Relaxed structures: F-43m TbNiSb(110) on P42/mnm SnO2(110)

3 cells of TbNiSb(110) on 4 of SnO2(110), with [001] along [001]; the film is strained by +1.5% and +0.3% in the plane and −0.4% along its normal. The learned potential PET-MAD placed the film on the substrate, for up to three pairs of terminations. DFT then relaxed up to 6 Å on each side of the interface, with the rest of the substrate held and the rest of the film rigid, and the same atoms of each slab alone.

The interface (30 Ni, 96 O, 30 Sb, 48 Sn and 30 Tb atoms), relaxed in r2SCAN+rVV10:
234
Lattice="6.4097 0 0 0 13.4405 0 0 0 56" pbc="T T F"
O 3.204 0 7.397
O 6.409 0 7.397
O 3.204 6.721 7.397
O 6.409 6.721 7.397
O 1.602 2.111 8.57
O 4.807 2.111 8.57
O 1.602 4.6 8.568
O 4.806 4.6 8.568
Sn 1.602 6.716 8.562
Sn 4.807 6.716 8.562
O 1.602 8.831 8.57
O 4.807 8.831 8.57
O 1.602 11.32 8.568
O 4.806 11.32 8.568
Sn 1.602 13.437 8.562
Sn 4.807 13.437 8.562
Sn 3.204 3.356 8.833
Sn 6.409 3.356 8.833
Sn 3.204 10.076 8.833
Sn 6.409 10.076 8.833
O 0.001 6.716 10.01
O 3.206 6.716 10.01
O 0.001 13.437 10.01
O 3.206 13.437 10.01
O -0.001 3.359 10.826
O 3.204 3.359 10.826
O -0.001 10.08 10.826
O 3.204 10.08 10.826
O 1.603 1.313 12.103
O 4.807 1.313 12.103
Sn 1.602 3.358 12.146
Sn 4.807 3.358 12.146
O 1.602 5.403 12.104
O 4.807 5.403 12.104
Sn 0 6.718 12.056
Sn 3.205 6.718 12.056
O 1.603 8.033 12.103
O 4.807 8.033 12.103
Sn 1.602 10.078 12.146
Sn 4.807 10.078 12.146
O 1.602 12.123 12.104
O 4.807 12.123 12.104
Sn 0 13.438 12.056
Sn 3.205 13.438 12.056
O 0 3.36 13.402
O 3.205 3.36 13.402
O 0 10.08 13.402
O 3.205 10.08 13.402
O 0 0 14.15
O 3.205 0 14.15
O 0 6.72 14.15
O 3.205 6.72 14.15
Sn 1.602 0 15.456
Sn 4.807 0 15.456
O 1.602 2.054 15.456
O 4.807 2.054 15.456
Sn 0 3.36 15.456
Sn 3.205 3.36 15.456
O 1.602 4.666 15.456
O 4.807 4.666 15.456
Sn 1.602 6.72 15.456
Sn 4.807 6.72 15.456
O 1.602 8.774 15.456
O 4.807 8.774 15.456
Sn 0 10.08 15.456
Sn 3.205 10.08 15.456
O 1.602 11.386 15.456
O 4.807 11.386 15.456
O 0 0 16.762
O 3.205 0 16.762
O 0 6.72 16.762
O 3.205 6.72 16.762
O 0 3.36 17.511
O 3.205 3.36 17.511
O 0 10.08 17.511
O 3.205 10.08 17.511
Sn 0 0 18.817
Sn 3.205 0 18.817
O 1.602 1.306 18.817
O 4.807 1.306 18.817
Sn 1.602 3.36 18.817
Sn 4.807 3.36 18.817
O 1.602 5.414 18.817
O 4.807 5.414 18.817
Sn 0 6.72 18.817
Sn 3.205 6.72 18.817
O 1.602 8.026 18.817
O 4.807 8.026 18.817
Sn 1.602 10.08 18.817
Sn 4.807 10.08 18.817
O 1.602 12.134 18.817
O 4.807 12.134 18.817
O 0 3.36 20.123
O 3.205 3.36 20.123
O 0 10.08 20.123
O 3.205 10.08 20.123
O 0 0 20.871
O 3.205 0 20.871
O 0 6.72 20.871
O 3.205 6.72 20.871
Sn 1.596 0.001 22.176
Sn 4.816 0.001 22.152
O 1.605 2.049 22.17
O 4.807 2.059 22.231
Sn 0.009 3.365 22.151
Sn 3.198 3.371 22.168
O 1.601 4.671 22.17
O 4.81 4.658 22.202
Sn 1.645 6.722 22.21
Sn 4.769 6.721 22.178
O 1.601 8.772 22.168
O 4.811 8.784 22.201
Sn 0.009 10.077 22.15
Sn 3.198 10.072 22.167
O 1.605 11.394 22.169
O 4.807 11.385 22.231
O 6.388 6.722 23.448
O 3.229 0.004 23.472
O 6.391 0.005 23.516
O 3.228 6.722 23.574
O 0.043 3.382 24.207
O 3.166 3.395 24.233
O 3.165 10.047 24.232
O 0.046 10.058 24.204
O 1.619 1.368 25.43
Sn 4.821 3.294 25.378
Sn 6.394 6.724 25.401
Sn 4.822 10.152 25.373
O 1.616 12.078 25.428
Sn 3.17 0 25.472
Sn 0.074 0.004 25.58
Sn 1.578 3.39 25.647
O 1.536 5.427 25.623
O 1.536 8.02 25.623
Sn 1.579 10.057 25.645
O 4.816 1.263 25.778
O 4.82 12.182 25.755
O 4.888 5.397 25.852
O 4.888 8.051 25.851
Sn 3.156 6.725 26.121
O 3.321 3.314 26.849
O 3.323 10.142 26.846
O 6.276 3.372 26.872
O 6.277 10.077 26.869
Tb 4.753 4.457 28.25
Tb 4.754 9.006 28.25
Tb 4.625 0.023 28.364
Sb 1.434 0.015 28.484
Ni 2.905 2.295 28.668
Ni 2.877 6.735 28.659
Ni 2.906 11.176 28.662
Sb 1.591 4.554 28.999
Sb 1.594 8.918 28.999
Ni 6.044 0.016 30.669
Sb 4.509 2.26 30.687
Sb 4.475 6.735 30.718
Sb 4.511 11.213 30.682
Tb 1.281 2.183 30.807
Ni 6.122 4.465 30.78
Ni 6.125 9.008 30.778
Tb 1.283 11.289 30.807
Tb 1.197 6.736 30.973
Sb 1.304 0.016 33.034
Tb 4.506 0.015 32.953
Ni 2.907 2.243 33.014
Sb 1.288 4.457 33.045
Tb 4.487 4.488 32.978
Ni 2.924 6.737 33.041
Sb 1.288 9.015 33.044
Tb 4.488 8.985 32.977
Ni 2.907 11.229 33.014
Ni 6.098 0.016 35.22
Tb 1.284 2.256 35.22
Sb 4.494 2.256 35.219
Ni 6.098 4.497 35.22
Tb 1.284 6.737 35.22
Sb 4.494 6.736 35.219
Ni 6.098 8.977 35.22
Tb 1.284 11.217 35.22
Sb 4.494 11.216 35.219
Sb 1.289 0.016 37.442
Tb 4.489 0.016 37.444
Ni 2.893 2.256 37.444
Sb 1.289 4.496 37.442
Tb 4.489 4.496 37.444
Ni 2.893 6.737 37.444
Sb 1.289 8.976 37.442
Tb 4.489 8.977 37.444
Ni 2.893 11.217 37.444
Ni 6.098 0.016 39.667
Tb 1.284 2.256 39.668
Sb 4.494 2.256 39.666
Ni 6.098 4.497 39.667
Tb 1.284 6.737 39.668
Sb 4.494 6.736 39.666
Ni 6.098 8.977 39.667
Tb 1.284 11.217 39.668
Sb 4.494 11.216 39.666
Sb 1.289 0.016 41.89
Tb 4.489 0.016 41.891
Ni 2.893 2.256 41.891
Sb 1.289 4.496 41.89
Tb 4.489 4.496 41.891
Ni 2.893 6.737 41.891
Sb 1.289 8.976 41.89
Tb 4.489 8.977 41.891
Ni 2.893 11.217 41.891
Ni 6.098 0.016 44.115
Tb 1.284 2.256 44.115
Sb 4.494 2.256 44.114
Ni 6.098 4.497 44.115
Tb 1.284 6.737 44.115
Sb 4.494 6.736 44.114
Ni 6.098 8.977 44.115
Tb 1.284 11.217 44.115
Sb 4.494 11.216 44.114
Tb 4.481 0.014 46.332
Ni 2.869 2.254 46.339
Tb 4.481 4.495 46.332
Ni 2.869 6.734 46.339
Tb 4.481 8.975 46.332
Ni 2.869 11.214 46.339
Sb 1.3 0.016 46.351
Sb 1.3 4.496 46.351
Sb 1.3 8.976 46.351
Ni 6.043 0.012 48.368
Ni 6.043 4.493 48.368
Ni 6.043 8.973 48.368
Tb 1.324 2.256 48.564
Sb 4.562 2.253 48.622
Tb 1.324 6.737 48.564
Sb 4.562 6.733 48.622
Tb 1.324 11.217 48.564
Sb 4.562 11.213 48.622

The strained slab of F-43m TbNiSb(110) alone (30 Ni, 30 Sb and 30 Tb atoms), relaxed in r2SCAN+rVV10:
90
Lattice="6.4097 0 0 0 13.4405 0 0 0 33.6" pbc="T T F"
Sb 1.348 0.019 6.739
Sb 1.348 4.499 6.739
Sb 1.348 8.979 6.739
Tb 4.517 0.019 6.819
Tb 4.518 4.5 6.819
Tb 4.518 8.98 6.819
Ni 2.879 2.259 7.034
Ni 2.879 6.739 7.034
Ni 2.879 11.219 7.034
Ni 6.029 0.019 9.013
Tb 1.282 2.259 9.019
Sb 4.519 2.259 9.008
Ni 6.029 4.5 9.012
Tb 1.282 6.739 9.019
Sb 4.519 6.74 9.008
Ni 6.029 8.98 9.012
Tb 1.282 11.22 9.019
Sb 4.519 11.22 9.008
Sb 1.287 0.019 11.243
Tb 4.482 0.019 11.236
Sb 1.287 4.5 11.243
Tb 4.482 4.5 11.236
Sb 1.287 8.98 11.243
Tb 4.482 8.98 11.236
Ni 2.905 2.26 11.254
Ni 2.905 6.739 11.254
Ni 2.905 11.22 11.254
Ni 6.101 0.02 13.456
Tb 1.288 2.26 13.456
Sb 4.497 2.259 13.454
Ni 6.101 4.5 13.456
Tb 1.288 6.74 13.456
Sb 4.497 6.739 13.454
Ni 6.101 8.98 13.456
Tb 1.288 11.22 13.456
Sb 4.497 11.22 13.454
Sb 1.293 0.019 15.678
Tb 4.492 0.02 15.68
Ni 2.896 2.26 15.68
Sb 1.293 4.499 15.678
Tb 4.492 4.5 15.68
Ni 2.896 6.74 15.68
Sb 1.293 8.979 15.678
Tb 4.492 8.98 15.68
Ni 2.896 11.22 15.68
Ni 6.101 0.02 17.903
Tb 1.288 2.26 17.904
Sb 4.497 2.259 17.902
Ni 6.101 4.5 17.903
Tb 1.288 6.74 17.904
Sb 4.497 6.739 17.902
Ni 6.101 8.98 17.903
Tb 1.288 11.22 17.904
Sb 4.497 11.22 17.902
Sb 1.293 0.019 20.126
Tb 4.492 0.02 20.127
Ni 2.896 2.26 20.127
Sb 1.293 4.499 20.126
Tb 4.492 4.5 20.127
Ni 2.896 6.74 20.127
Sb 1.293 8.979 20.126
Tb 4.492 8.98 20.127
Ni 2.896 11.22 20.127
Sb 4.497 2.259 22.349
Sb 4.497 6.739 22.349
Sb 4.497 11.22 22.349
Ni 6.101 0.02 22.351
Tb 1.288 2.26 22.351
Ni 6.101 4.5 22.351
Tb 1.288 6.74 22.351
Ni 6.101 8.98 22.351
Tb 1.288 11.22 22.351
Sb 1.304 0.019 24.587
Tb 4.484 0.018 24.568
Ni 2.872 2.257 24.574
Sb 1.304 4.499 24.587
Tb 4.484 4.498 24.568
Ni 2.872 6.738 24.574
Sb 1.304 8.98 24.587
Tb 4.484 8.978 24.568
Ni 2.872 11.218 24.574
Ni 6.046 0.016 26.604
Ni 6.046 4.496 26.604
Ni 6.046 8.976 26.604
Tb 1.327 2.26 26.8
Tb 1.327 6.74 26.8
Tb 1.327 11.22 26.8
Sb 4.565 2.257 26.858
Sb 4.565 6.737 26.858
Sb 4.565 11.217 26.858
